Relaxed structures from a DFT study of the reaction C4H9S* + NH3 → BuSH + NH2* at a full inhibitor layer of butanethiol (bound by BuSH → C4H9S* + ½ H2; 6.1 per nm²) on bare Cu(111)

They can include metastable forms and reference structures, such as a clean host or a free molecule. Learned potentials proposed many of the starting structures, and made any amorphous part.

A slab (C36Cu108H84NS9), relaxed in r2SCAN+rVV10 with the first 54 atoms held:
238
Lattice="13.0813 0 0 -6.5407 11.3288 0 0 0 30" pbc="T T F"
Cu 2.907 0 6
Cu 7.267 0 6
Cu 11.628 0 6
Cu 0.727 1.259 6
Cu 5.087 1.259 6
Cu 9.448 1.259 6
Cu -1.454 2.518 6
Cu 2.907 2.518 6
Cu 7.267 2.518 6
Cu 0.727 3.776 6
Cu 5.087 3.776 6
Cu 9.448 3.776 6
Cu -1.454 5.035 6
Cu 2.907 5.035 6
Cu 7.267 5.035 6
Cu -3.634 6.294 6
Cu 0.727 6.294 6
Cu 5.087 6.294 6
Cu -1.454 7.553 6
Cu 2.907 7.553 6
Cu 7.267 7.553 6
Cu -3.634 8.811 6
Cu 0.727 8.811 6
Cu 5.087 8.811 6
Cu -5.814 10.07 6
Cu -1.453 10.07 6
Cu 2.907 10.07 6
Cu 1.454 0 8.056
Cu 5.814 0 8.056
Cu 10.174 0 8.056
Cu -0.727 1.259 8.056
Cu 3.634 1.259 8.056
Cu 7.994 1.259 8.056
Cu 1.454 2.518 8.056
Cu 5.814 2.518 8.056
Cu 10.174 2.518 8.056
Cu -0.727 3.776 8.056
Cu 3.634 3.776 8.056
Cu 7.994 3.776 8.056
Cu -2.907 5.035 8.056
Cu 1.454 5.035 8.056
Cu 5.814 5.035 8.056
Cu -0.727 6.294 8.056
Cu 3.634 6.294 8.056
Cu 7.994 6.294 8.056
Cu -2.907 7.553 8.056
Cu 1.454 7.553 8.056
Cu 5.814 7.553 8.056
Cu -5.087 8.811 8.056
Cu -0.727 8.811 8.056
Cu 3.634 8.811 8.056
Cu -2.907 10.07 8.056
Cu 1.454 10.07 8.056
Cu 5.814 10.07 8.056
Cu 2.172 1.249 10.128
Cu 6.527 1.25 10.124
Cu 10.882 1.238 10.115
Cu -0.001 2.504 10.068
Cu 4.369 2.528 10.1
Cu 8.716 2.514 10.081
Cu 2.189 3.766 10.085
Cu 6.543 3.771 10.131
Cu 10.905 3.763 10.106
Cu -0.018 5.032 10.113
Cu 4.351 5.029 10.119
Cu 8.693 5.02 10.088
Cu -2.191 6.267 10.136
Cu 2.172 6.294 10.095
Cu 6.532 6.293 10.11
Cu -0.009 7.537 10.095
Cu 4.356 7.528 10.105
Cu 8.72 7.533 10.097
Cu -2.201 8.802 10.14
Cu 2.158 8.803 10.137
Cu 6.523 8.807 10.136
Cu -4.365 10.059 10.107
Cu -0.013 10.063 10.099
Cu 4.352 10.06 10.093
Cu -2.179 11.306 10.103
Cu 2.175 11.309 10.091
Cu 6.544 11.305 10.1
Cu 0.729 1.252 12.146
Cu 5.092 1.258 12.14
Cu 9.441 1.268 12.139
Cu -1.452 2.523 12.108
Cu 2.919 2.574 12.133
Cu 7.273 2.57 12.148
Cu 0.743 3.717 12.062
Cu 9.474 3.755 12.092
Cu 2.944 5.048 12.121
Cu 0.72 6.345 12.139
Cu 9.431 6.263 12.148
Cu -1.482 7.479 12.138
Cu 2.902 7.521 12.141
Cu 7.255 7.538 12.13
Cu -3.632 11.269 12.134
Cu 0.72 11.272 12.12
Cu 5.083 11.274 12.123
Cu 5.127 3.76 12.186
Cu -1.425 4.998 12.211
Cu 7.232 5.072 12.192
Cu 5.105 6.332 12.185
Cu -3.635 8.772 12.184
Cu 0.709 8.802 12.162
Cu 5.075 8.805 12.165
Cu -5.818 10.106 12.175
Cu -1.46 10.097 12.18
Cu 2.9 10.122 12.154
S 1.515 5.102 13.848
S 3.564 1.318 13.892
S 7.881 1.256 13.896
S 12.287 1.281 13.922
S 3.535 8.875 13.937
S 8.729 4.959 13.951
S -0.778 8.816 13.953
S -5.104 8.934 13.977
S 4.953 5.075 14.057
N -1.34 4.631 14.238
H -0.584 3.991 14.448
H -2.225 4.235 14.535
H -1.157 5.498 14.732
H -2.869 6.575 15.033
H 9.656 2.309 15.13
H 5.324 2.451 15.078
H 0.97 2.405 15.152
H 5.223 10.035 15.205
H 0.823 10.12 15.192
H -3.718 10.484 15.199
H 9.672 0.551 15.336
C 9.031 1.436 15.329
C 4.696 1.592 15.326
C 9.313 6.039 15.347
H 6.623 6.254 15.321
H 1.013 0.659 15.381
H 5.334 0.707 15.39
C 0.351 1.527 15.36
H 2.607 6.525 15.421
H 5.359 8.281 15.394
H 1.057 8.388 15.45
C 4.657 9.118 15.391
C 0.307 9.181 15.41
C -4.081 9.478 15.425
C 6.049 5.347 15.515
C 2.116 5.553 15.52
H 8.533 6.789 15.481
H -3.216 8.814 15.467
H 6.744 4.507 15.562
H 2.883 4.814 15.746
H 0.319 6.365 16.41
H 7.624 2.497 16.548
H 3.316 2.739 16.505
H 10.31 4.488 16.483
H 0.464 4.616 16.541
C 8.238 1.59 16.612
C -0.452 1.663 16.639
C 3.895 1.811 16.594
H -1.097 2.549 16.579
C 9.521 5.236 16.62
C 1.036 5.552 16.585
H 3.142 10.027 16.617
H -1.217 10.091 16.624
H 7.533 0.757 16.707
H 11.948 0.807 16.727
H 3.157 1.01 16.7
C 3.846 9.188 16.672
C -0.516 9.251 16.683
C -4.894 9.422 16.705
H -5.721 10.139 16.654
H 8.609 4.673 16.841
C 5.261 5.474 16.807
H 4.594 6.342 16.759
H -1.136 8.349 16.764
H 3.227 8.287 16.761
H 7.713 8.435 16.795
H 4.617 4.599 16.94
H -2.248 6.618 17.617
H 5.498 2.677 17.743
C 9.128 1.653 17.848
C 4.777 1.859 17.838
H 9.808 2.506 17.761
H 1.059 2.638 17.826
C -3.203 6.115 17.813
H 1 10.25 17.846
H 5.332 10.226 17.834
H 9.768 0.763 17.878
H 1.109 0.893 17.9
H 5.375 0.941 17.886
C 0.424 1.747 17.885
H 6.842 6.463 17.886
H -3.951 6.907 17.912
C 4.717 9.324 17.917
C 0.346 9.376 17.936
C -4.047 9.683 17.947
H -3.602 10.682 17.885
C 6.177 5.601 18.021
C 1.647 5.689 17.978
H 2.242 6.609 18.026
H 1.015 8.511 17.996
H 5.423 8.487 17.956
H -3.203 8.988 17.957
H 6.829 4.722 18.071
H 2.358 4.87 18.133
H -0.117 6.495 18.947
H -2.388 4.521 19.037
C 8.333 1.76 19.143
C 3.978 2.018 19.125
H 7.697 2.649 19.14
H 3.366 2.924 19.099
H 0.043 4.744 19.081
C 9.962 5.33 19.114
C 0.602 5.683 19.083
C -0.39 1.769 19.172
H -1.087 2.611 19.185
C 3.904 9.376 19.205
C -4.838 9.549 19.241
C -0.477 9.48 19.213
H 3.234 10.24 19.215
H -1.119 10.365 19.199
H 7.679 0.893 19.276
H 12.096 0.857 19.274
H 3.3 1.174 19.277
C 5.408 5.737 19.328
H 4.753 6.61 19.31
H 3.282 8.484 19.315
H 7.814 8.546 19.334
H -1.129 8.61 19.334
H -5.667 10.261 19.276
H 8.997 4.879 19.359
H 4.782 4.858 19.502
H 8.991 1.822 20.013
H 4.633 2.081 19.997
H -2.822 5.966 19.951
H 0.252 1.852 20.051
H 1.056 5.8 20.069
H 4.551 9.442 20.083
H 0.162 9.542 20.097
H -4.208 9.724 20.116
H 6.082 5.841 20.182

A slab (C36Cu108H84NS9), relaxed in r2SCAN+rVV10 with the first 54 atoms held:
238
Lattice="13.0813 0 0 -6.5407 11.3288 0 0 0 30" pbc="T T F"
Cu 2.907 0 6
Cu 7.267 0 6
Cu 11.628 0 6
Cu 0.727 1.259 6
Cu 5.087 1.259 6
Cu 9.448 1.259 6
Cu -1.454 2.518 6
Cu 2.907 2.518 6
Cu 7.267 2.518 6
Cu 0.727 3.776 6
Cu 5.087 3.776 6
Cu 9.448 3.776 6
Cu -1.454 5.035 6
Cu 2.907 5.035 6
Cu 7.267 5.035 6
Cu -3.634 6.294 6
Cu 0.727 6.294 6
Cu 5.087 6.294 6
Cu -1.454 7.553 6
Cu 2.907 7.553 6
Cu 7.267 7.553 6
Cu -3.634 8.811 6
Cu 0.727 8.811 6
Cu 5.087 8.811 6
Cu -5.814 10.07 6
Cu -1.453 10.07 6
Cu 2.907 10.07 6
Cu 1.454 0 8.056
Cu 5.814 0 8.056
Cu 10.174 0 8.056
Cu -0.727 1.259 8.056
Cu 3.634 1.259 8.056
Cu 7.994 1.259 8.056
Cu 1.454 2.518 8.056
Cu 5.814 2.518 8.056
Cu 10.174 2.518 8.056
Cu -0.727 3.776 8.056
Cu 3.634 3.776 8.056
Cu 7.994 3.776 8.056
Cu -2.907 5.035 8.056
Cu 1.454 5.035 8.056
Cu 5.814 5.035 8.056
Cu -0.727 6.294 8.056
Cu 3.634 6.294 8.056
Cu 7.994 6.294 8.056
Cu -2.907 7.553 8.056
Cu 1.454 7.553 8.056
Cu 5.814 7.553 8.056
Cu -5.087 8.811 8.056
Cu -0.727 8.811 8.056
Cu 3.634 8.811 8.056
Cu -2.907 10.07 8.056
Cu 1.454 10.07 8.056
Cu 5.814 10.07 8.056
Cu 2.172 1.249 10.125
Cu 6.528 1.25 10.124
Cu 10.884 1.238 10.115
Cu -0.002 2.504 10.068
Cu 4.37 2.527 10.098
Cu 8.717 2.515 10.08
Cu 2.191 3.766 10.084
Cu 6.544 3.772 10.126
Cu 10.902 3.763 10.109
Cu -0.016 5.032 10.108
Cu 4.352 5.03 10.116
Cu 8.693 5.021 10.096
Cu -2.194 6.269 10.133
Cu 2.174 6.294 10.094
Cu 6.533 6.294 10.108
Cu -0.008 7.536 10.095
Cu 4.355 7.53 10.105
Cu 8.721 7.534 10.099
Cu -2.201 8.802 10.14
Cu 2.156 8.804 10.14
Cu 6.524 8.808 10.139
Cu -4.366 10.058 10.108
Cu -0.013 10.063 10.101
Cu 4.351 10.06 10.094
Cu -2.178 11.305 10.103
Cu 2.176 11.309 10.091
Cu 6.545 11.303 10.103
Cu 0.731 1.251 12.144
Cu 5.093 1.255 12.139
Cu 9.443 1.267 12.134
Cu -1.453 2.524 12.112
Cu 2.919 2.572 12.132
Cu 7.275 2.573 12.143
Cu 0.746 3.719 12.059
Cu 9.469 3.755 12.105
Cu 2.948 5.047 12.119
Cu 0.726 6.344 12.138
Cu -1.478 7.48 12.134
Cu 2.9 7.525 12.14
Cu 7.254 7.538 12.132
Cu -3.633 11.269 12.131
Cu 0.722 11.269 12.121
Cu 5.084 11.277 12.124
Cu 5.127 3.754 12.177
Cu -1.421 5.001 12.191
Cu 7.223 5.071 12.192
Cu 5.101 6.336 12.179
Cu 9.434 6.273 12.157
Cu -3.632 8.775 12.186
Cu 0.704 8.801 12.168
Cu 5.077 8.807 12.168
Cu -5.816 10.102 12.188
Cu -1.459 10.096 12.184
Cu 2.899 10.12 12.158
S 7.871 1.249 13.886
S 3.566 1.317 13.891
S 12.308 1.295 13.924
S 1.528 5.11 13.851
S 3.554 8.882 13.944
S 8.736 5.017 13.955
S 4.971 5.072 14.042
S -0.801 8.806 13.96
S -5.081 8.922 13.989
N -1.324 4.667 14.209
H -0.563 4.04 14.438
H -2.209 4.266 14.494
H -1.16 5.544 14.693
H 9.723 2.186 15.1
H 5.344 2.447 15.056
H 0.988 2.452 15.132
H -2.872 6.505 15.205
H 0.789 10.135 15.184
H 5.199 10.094 15.22
H -3.68 10.467 15.201
H 9.62 0.436 15.318
C 9.039 1.362 15.31
C 4.703 1.603 15.319
H 6.613 6.296 15.292
H 1.028 0.711 15.405
H 5.326 0.709 15.401
C 0.367 1.579 15.36
H 2.642 6.549 15.392
H 5.393 8.344 15.407
H 1.056 8.408 15.442
C 0.292 9.187 15.408
C 4.664 9.157 15.403
C -4.069 9.473 15.441
C 6.055 5.382 15.5
C 2.146 5.581 15.51
C 9.324 5.925 15.478
H -3.219 8.791 15.506
H 6.766 4.555 15.562
H 2.912 4.841 15.736
H 8.541 6.64 15.733
H 10.133 4.07 16.198
H 0.377 6.426 16.418
H 7.7 2.515 16.519
H 3.351 2.799 16.482
C 8.262 1.577 16.594
C -0.439 1.747 16.633
C 3.905 1.857 16.583
H -1.071 2.642 16.555
H 0.492 4.677 16.562
C 9.604 4.935 16.604
C 1.081 5.603 16.59
H 3.111 10.006 16.624
H -1.239 10.075 16.628
H -5.722 10.175 16.63
H 7.51 0.786 16.699
H 11.951 0.903 16.734
H 3.146 1.078 16.694
H 4.58 6.367 16.726
C 3.847 9.197 16.682
C -0.519 9.251 16.69
C -4.893 9.463 16.714
C 5.26 5.511 16.786
H -1.119 8.337 16.792
H 3.264 8.273 16.771
H 7.718 8.478 16.839
H 4.631 4.626 16.928
H 8.657 4.541 16.983
H -1.828 6.1 17.346
H 9.901 2.396 17.724
H 5.526 2.695 17.731
C 9.155 1.603 17.829
C 4.786 1.893 17.828
H 1.078 2.728 17.81
C -2.651 5.504 17.757
H 0.992 10.298 17.815
H 5.291 10.294 17.844
H -3.604 10.772 17.841
H 9.724 0.667 17.881
H 1.111 0.984 17.909
H 5.364 0.963 17.88
C 0.434 1.844 17.88
H 6.817 6.541 17.854
C 0.356 9.414 17.929
C 4.709 9.369 17.929
C -4.054 9.78 17.95
C 1.725 5.742 17.969
C 6.171 5.668 17.998
H 2.334 6.653 17.993
H 1.043 8.563 17.996
H 5.446 8.559 17.972
H -3.211 9.084 17.999
H 6.843 4.804 18.055
H 2.429 4.915 18.112
H -4.011 7.122 18.229
H -2.177 4.674 18.293
C -3.459 6.334 18.742
H 0.006 6.58 18.995
C 8.371 1.804 19.119
C 3.989 2.073 19.113
H 7.825 2.752 19.1
H 3.393 2.989 19.082
H 0.15 4.83 19.145
C 0.72 5.761 19.111
C -0.383 1.892 19.164
H -1.067 2.745 19.168
C 3.894 9.394 19.216
C -0.452 9.528 19.215
C -4.852 9.715 19.245
H 3.195 10.235 19.228
H -5.67 10.44 19.244
H -1.106 10.404 19.195
H 7.636 1.008 19.263
H 12.089 0.99 19.275
H 3.296 1.241 19.268
H 8.894 5.711 19.266
C 5.406 5.798 19.307
H 4.726 6.653 19.282
H 3.3 8.482 19.325
H -1.091 8.652 19.357
H 7.785 8.725 19.384
H 4.805 4.905 19.497
H -2.822 6.808 19.493
H 9.029 1.815 19.99
H 0.258 1.974 20.045
H 4.644 2.129 19.986
H 1.216 5.885 20.076
H 4.537 9.48 20.094
H 0.197 9.613 20.089
H -4.222 9.922 20.113
H 6.081 5.934 20.155

A slab (C36Cu108H81S9), relaxed in r2SCAN+rVV10 with the first 54 atoms held:
234
Lattice="13.0813 0 0 -6.5407 11.3288 0 0 0 30" pbc="T T F"
Cu 2.907 0 6
Cu 7.267 0 6
Cu 11.628 0 6
Cu 0.727 1.259 6
Cu 5.087 1.259 6
Cu 9.448 1.259 6
Cu -1.454 2.518 6
Cu 2.907 2.518 6
Cu 7.267 2.518 6
Cu 0.727 3.776 6
Cu 5.087 3.776 6
Cu 9.448 3.776 6
Cu -1.454 5.035 6
Cu 2.907 5.035 6
Cu 7.267 5.035 6
Cu -3.634 6.294 6
Cu 0.727 6.294 6
Cu 5.087 6.294 6
Cu -1.454 7.553 6
Cu 2.907 7.553 6
Cu 7.267 7.553 6
Cu -3.634 8.811 6
Cu 0.727 8.811 6
Cu 5.087 8.811 6
Cu -5.814 10.07 6
Cu -1.453 10.07 6
Cu 2.907 10.07 6
Cu 1.454 0 8.056
Cu 5.814 0 8.056
Cu 10.174 0 8.056
Cu -0.727 1.259 8.056
Cu 3.634 1.259 8.056
Cu 7.994 1.259 8.056
Cu 1.454 2.518 8.056
Cu 5.814 2.518 8.056
Cu 10.174 2.518 8.056
Cu -0.727 3.776 8.056
Cu 3.634 3.776 8.056
Cu 7.994 3.776 8.056
Cu -2.907 5.035 8.056
Cu 1.454 5.035 8.056
Cu 5.814 5.035 8.056
Cu -0.727 6.294 8.056
Cu 3.634 6.294 8.056
Cu 7.994 6.294 8.056
Cu -2.907 7.553 8.056
Cu 1.454 7.553 8.056
Cu 5.814 7.553 8.056
Cu -5.087 8.811 8.056
Cu -0.727 8.811 8.056
Cu 3.634 8.811 8.056
Cu -2.907 10.07 8.056
Cu 1.454 10.07 8.056
Cu 5.814 10.07 8.056
Cu 2.168 1.248 10.133
Cu 6.523 1.249 10.128
Cu 10.888 1.244 10.131
Cu 0.006 2.521 10.104
Cu 4.361 2.53 10.103
Cu 8.716 2.512 10.084
Cu 10.909 3.747 10.085
Cu 2.168 3.753 10.114
Cu 6.535 3.768 10.133
Cu -0.01 5.025 10.094
Cu 4.347 5.027 10.098
Cu 8.697 5.017 10.083
Cu -2.193 6.297 10.1
Cu 2.161 6.301 10.112
Cu 6.528 6.29 10.117
Cu -0.004 7.526 10.103
Cu 4.356 7.525 10.102
Cu 8.715 7.536 10.091
Cu -2.197 8.806 10.133
Cu 2.163 8.804 10.133
Cu 6.525 8.808 10.133
Cu -4.364 10.065 10.104
Cu -0.004 10.064 10.091
Cu 4.356 10.063 10.091
Cu -2.182 11.318 10.094
Cu 2.178 11.312 10.092
Cu 6.546 11.311 10.102
Cu 5.08 1.281 12.143
Cu 9.439 1.256 12.146
Cu 7.272 2.576 12.147
Cu 9.514 3.727 12.094
Cu -1.471 5.028 12.088
Cu 2.895 5.036 12.093
Cu 9.444 6.287 12.128
Cu 7.248 7.519 12.134
Cu 0.708 8.781 12.149
Cu 5.071 8.785 12.148
Cu -1.456 10.13 12.132
Cu 2.903 10.113 12.137
Cu -3.634 11.272 12.135
Cu 0.725 11.261 12.129
Cu 5.087 11.256 12.128
Cu 0.725 1.266 12.154
Cu -1.439 2.554 12.156
Cu 2.897 2.588 12.159
Cu 0.738 3.776 12.197
Cu 5.108 3.776 12.192
Cu 7.274 5.055 12.176
Cu 0.727 6.283 12.197
Cu 5.096 6.301 12.189
Cu -1.47 7.484 12.153
Cu 2.886 7.482 12.157
Cu -3.633 8.782 12.162
Cu -5.818 10.106 12.17
S 7.851 1.235 13.893
S 12.225 1.221 13.904
S 3.516 1.279 13.897
S 8.982 4.94 13.899
S 3.504 8.827 13.901
S -5.102 8.885 13.944
S -0.865 8.854 13.9
S 0.271 5.032 14.042
S 4.82 5.047 14.052
H -2.392 6.28 14.988
H 5.313 2.278 15.147
H 9.661 2.131 15.197
H 0.871 2.253 15.217
H 2.171 5.996 15.198
H 6.694 6.024 15.23
H 0.927 9.803 15.198
H 5.273 9.774 15.225
H 9.626 0.36 15.258
H 0.98 0.487 15.273
H 5.278 0.517 15.337
C 0.295 1.334 15.347
C 9.013 1.262 15.329
C 4.664 1.421 15.339
H 2.197 4.236 15.273
H 6.72 4.261 15.324
C -3.33 5.829 15.324
H 0.923 8.034 15.28
H 5.32 8.003 15.25
C 0.293 8.924 15.341
C 4.665 8.873 15.339
H -3.719 10.355 15.256
C 1.552 5.112 15.376
C 6.075 5.14 15.404
H -3.18 8.681 15.378
C -4.057 9.327 15.409
H 9.041 6.624 15.564
H -2.31 4.205 16.279
C 9.955 4.902 16.506
C -0.489 1.325 16.645
C 8.224 1.326 16.623
C 3.871 1.575 16.623
H 7.615 2.239 16.627
H 3.295 2.508 16.583
C 3.87 8.865 16.631
C -0.492 8.978 16.637
H 3.182 9.719 16.639
H -1.134 9.868 16.643
H 11.951 0.436 16.676
H 7.514 0.491 16.661
H 3.133 0.771 16.694
H -1.167 2.186 16.666
H 9.053 4.296 16.656
C 0.87 5.16 16.731
H 3.237 7.97 16.658
H -1.17 8.118 16.68
H 7.782 8.151 16.709
C -4.848 9.152 16.69
H -5.689 9.855 16.705
H 0.218 4.284 16.844
C 5.382 5.2 16.751
H 0.211 6.035 16.774
H 4.73 6.08 16.793
H 4.723 4.332 16.862
H -1.918 6.278 17.636
H 9.731 0.392 17.842
H 1.121 0.512 17.815
H 9.822 2.137 17.81
H 5.491 2.372 17.801
H 2.545 4.354 17.815
H 7.03 4.359 17.849
C -2.821 5.676 17.784
H 2.5 6.099 17.777
H 7.037 6.108 17.784
H 1.087 9.836 17.823
H 5.377 9.808 17.841
H 5.341 0.633 17.878
C 0.415 1.347 17.874
C 9.118 1.3 17.857
C 4.757 1.56 17.865
H 1.027 2.256 17.86
C 1.866 5.211 17.885
C 6.378 5.239 17.906
H 1.043 8.089 17.854
H 5.452 8.064 17.853
H -3.157 8.622 17.901
C 4.754 8.908 17.873
C 0.405 8.98 17.87
C -3.986 9.334 17.935
H -3.523 10.327 17.92
H -3.636 6.385 17.972
H -1.823 4.066 18.825
C -2.639 4.773 18.994
H 12.132 0.342 19.233
H 7.64 0.518 19.244
C -0.361 1.263 19.183
C 8.325 1.366 19.156
C 3.963 1.684 19.159
H 7.722 2.277 19.202
H 3.375 2.606 19.176
H 9.536 4.194 19.191
C 1.189 5.22 19.249
H 3.325 7.993 19.228
C 3.95 8.888 19.166
C -0.387 9.022 19.171
C -4.771 9.148 19.226
H 3.285 9.754 19.23
H -1.013 9.918 19.222
H 3.262 0.852 19.274
H -1.059 2.097 19.285
C 5.697 5.288 19.266
H 0.501 6.064 19.34
H -1.051 8.157 19.255
H 7.86 8.151 19.27
H -5.584 9.875 19.304
H 0.609 4.306 19.403
H 5.065 4.409 19.416
H 5.057 6.17 19.353
H -2.402 5.344 19.894
H 0.309 1.28 20.045
H 8.983 1.357 20.028
H 4.62 1.69 20.032
H 4.602 8.902 20.043
H 0.273 9.023 20.041
H 1.918 5.293 20.059
H 6.424 5.321 20.081
H -4.132 9.264 20.104

A slab (C32Cu108H74NS8), relaxed in r2SCAN+rVV10 with the first 54 atoms held:
223
Lattice="13.0813 0 0 -6.5407 11.3288 0 0 0 30" pbc="T T F"
Cu 2.907 0 6
Cu 7.267 0 6
Cu 11.628 0 6
Cu 0.727 1.259 6
Cu 5.087 1.259 6
Cu 9.448 1.259 6
Cu -1.454 2.518 6
Cu 2.907 2.518 6
Cu 7.267 2.518 6
Cu 0.727 3.776 6
Cu 5.087 3.776 6
Cu 9.448 3.776 6
Cu -1.454 5.035 6
Cu 2.907 5.035 6
Cu 7.267 5.035 6
Cu -3.634 6.294 6
Cu 0.727 6.294 6
Cu 5.087 6.294 6
Cu -1.454 7.553 6
Cu 2.907 7.553 6
Cu 7.267 7.553 6
Cu -3.634 8.811 6
Cu 0.727 8.811 6
Cu 5.087 8.811 6
Cu -5.814 10.07 6
Cu -1.453 10.07 6
Cu 2.907 10.07 6
Cu 1.454 0 8.056
Cu 5.814 0 8.056
Cu 10.174 0 8.056
Cu -0.727 1.259 8.056
Cu 3.634 1.259 8.056
Cu 7.994 1.259 8.056
Cu 1.454 2.518 8.056
Cu 5.814 2.518 8.056
Cu 10.174 2.518 8.056
Cu -0.727 3.776 8.056
Cu 3.634 3.776 8.056
Cu 7.994 3.776 8.056
Cu -2.907 5.035 8.056
Cu 1.454 5.035 8.056
Cu 5.814 5.035 8.056
Cu -0.727 6.294 8.056
Cu 3.634 6.294 8.056
Cu 7.994 6.294 8.056
Cu -2.907 7.553 8.056
Cu 1.454 7.553 8.056
Cu 5.814 7.553 8.056
Cu -5.087 8.811 8.056
Cu -0.727 8.811 8.056
Cu 3.634 8.811 8.056
Cu -2.907 10.07 8.056
Cu 1.454 10.07 8.056
Cu 5.814 10.07 8.056
Cu 2.178 1.249 10.087
Cu 6.535 1.25 10.09
Cu 10.893 1.263 10.1
Cu -0.005 2.509 10.089
Cu 4.356 2.541 10.103
Cu 8.706 2.516 10.079
Cu 2.184 3.762 10.096
Cu 6.54 3.762 10.136
Cu 10.905 3.762 10.091
Cu -0.013 5.029 10.121
Cu 4.342 5.035 10.132
Cu 8.692 5.023 10.078
Cu 2.176 6.291 10.101
Cu 6.534 6.288 10.107
Cu -0.01 7.548 10.085
Cu 4.36 7.53 10.109
Cu 8.727 7.536 10.094
Cu -2.195 8.796 10.134
Cu 2.157 8.798 10.137
Cu 6.527 8.803 10.137
Cu -4.36 10.07 10.131
Cu -0.009 10.082 10.106
Cu 4.345 10.051 10.069
Cu -2.202 11.303 10.114
Cu 2.168 11.302 10.099
Cu 6.547 11.294 10.103
Cu -2.177 6.255 10.153
Cu 11.619 -0.001 12.078
Cu 0.697 1.225 12.087
Cu 5.085 1.267 12.064
Cu 9.45 1.255 12.089
Cu 0.764 3.683 12.094
Cu 9.449 3.728 12.054
Cu 9.424 6.259 12.136
Cu 0.697 6.375 12.114
Cu 2.895 7.501 12.144
Cu 7.248 7.525 12.122
Cu 0.698 8.838 12.145
Cu 2.903 0.006 12.215
Cu 11.628 2.431 12.195
Cu 2.928 2.509 12.152
Cu 7.277 2.519 12.18
Cu 5.106 3.733 12.194
Cu 2.909 5.02 12.165
Cu 7.218 5.051 12.187
Cu 5.099 6.333 12.176
Cu -1.493 7.454 12.152
Cu -3.639 8.796 12.165
Cu 5.058 8.83 12.16
Cu -1.476 10.146 12.166
Cu 2.907 10.138 12.151
Cu 7.222 10.119 12.21
Cu 0.737 11.324 12.176
Cu -1.436 4.968 12.261
N -1.372 3.601 13.733
S 1.358 5.136 13.837
S 8.823 4.903 13.892
S -0.866 8.812 13.884
S 3.462 8.835 13.914
S -5.107 8.852 13.936
S 2.537 1.35 14.044
S 4.972 5.053 14.028
S 7.34 1.249 14.057
H 10.881 3.539 14.312
H -0.544 3.559 14.317
H 9.443 2.128 14.877
H 4.619 2.27 14.867
H -2.458 6.171 14.921
H 9.401 0.355 14.971
H 4.553 0.519 15.095
C 8.827 1.27 15.151
C 3.981 1.446 15.195
H 0.823 9.906 15.188
H 5.215 9.875 15.205
H -3.779 10.39 15.198
C 9.645 5.828 15.271
H 6.797 5.948 15.322
H 0.943 8.141 15.316
H 5.314 8.11 15.28
C 0.253 8.987 15.346
C 4.631 8.961 15.343
H 9.01 6.699 15.446
H -3.214 8.724 15.409
C -4.097 9.365 15.398
H 6.685 4.188 15.475
C 6.108 5.116 15.483
C 2.088 5.342 15.503
H 2.655 6.277 15.483
H 2.799 4.522 15.606
H 10.472 4.161 16.353
H 0.458 4.395 16.54
C 9.749 4.968 16.518
H 0.343 6.148 16.481
C 8.346 1.369 16.588
C 3.503 1.653 16.62
C 1.048 5.318 16.607
C -0.557 9.029 16.627
C 3.838 8.973 16.637
H 3.097 9.779 16.599
H -1.237 9.889 16.599
H 7.772 2.296 16.707
H 2.991 2.62 16.7
H 8.784 4.486 16.709
H 3.262 8.044 16.717
H -1.196 8.139 16.684
H 7.7 8.271 16.729
C -4.901 9.257 16.678
H -5.714 9.991 16.659
H 7.635 0.556 16.782
C 5.347 5.286 16.785
H 4.765 6.215 16.761
H 2.749 0.898 16.87
H 4.624 4.473 16.909
H 10.155 2.156 17.448
H 5.394 2.357 17.368
H 10.046 0.411 17.499
H 5.173 0.633 17.514
C 9.462 1.328 17.625
C 4.653 1.591 17.621
H -1.921 6.193 17.583
C -2.922 5.778 17.743
H 7.049 6.088 17.834
H -3.599 6.633 17.845
H 0.992 9.964 17.793
H 5.271 10.077 17.801
H 0.973 8.221 17.906
H 5.471 8.343 17.889
H -3.214 8.739 17.902
C 0.321 9.102 17.872
C 4.715 9.136 17.873
C -4.039 9.457 17.921
H -3.57 10.445 17.89
H 6.843 4.357 18.019
C 6.293 5.306 17.983
C 1.719 5.398 17.978
H 2.341 6.299 18.024
H 2.412 4.555 18.082
H -2.314 4.073 18.943
C 8.908 1.404 19.042
C 10.133 4.959 19.026
C 4.188 1.767 19.061
H 0.125 4.48 19.122
C 0.727 5.392 19.13
H 0.041 6.24 19.063
H 8.232 0.568 19.243
H 8.335 2.324 19.186
H 3.645 2.707 19.185
H 9.119 4.618 19.244
C 3.907 9.113 19.164
C -0.488 9.201 19.158
C -4.827 9.298 19.214
H 3.187 9.934 19.19
H -1.104 10.104 19.166
C 5.572 5.529 19.305
H 5.042 6.484 19.306
H 3.342 8.182 19.258
H -1.162 8.346 19.266
H 7.803 8.303 19.277
H -5.637 10.029 19.275
H 3.51 0.961 19.356
H 4.835 4.743 19.484
H 9.7 1.383 19.792
H 5.028 1.771 19.758
H -2.598 5.541 19.881
H 0.16 9.227 20.036
H 4.551 9.204 20.041
H 1.234 5.449 20.096
H 6.268 5.532 20.146
H -4.189 9.43 20.09
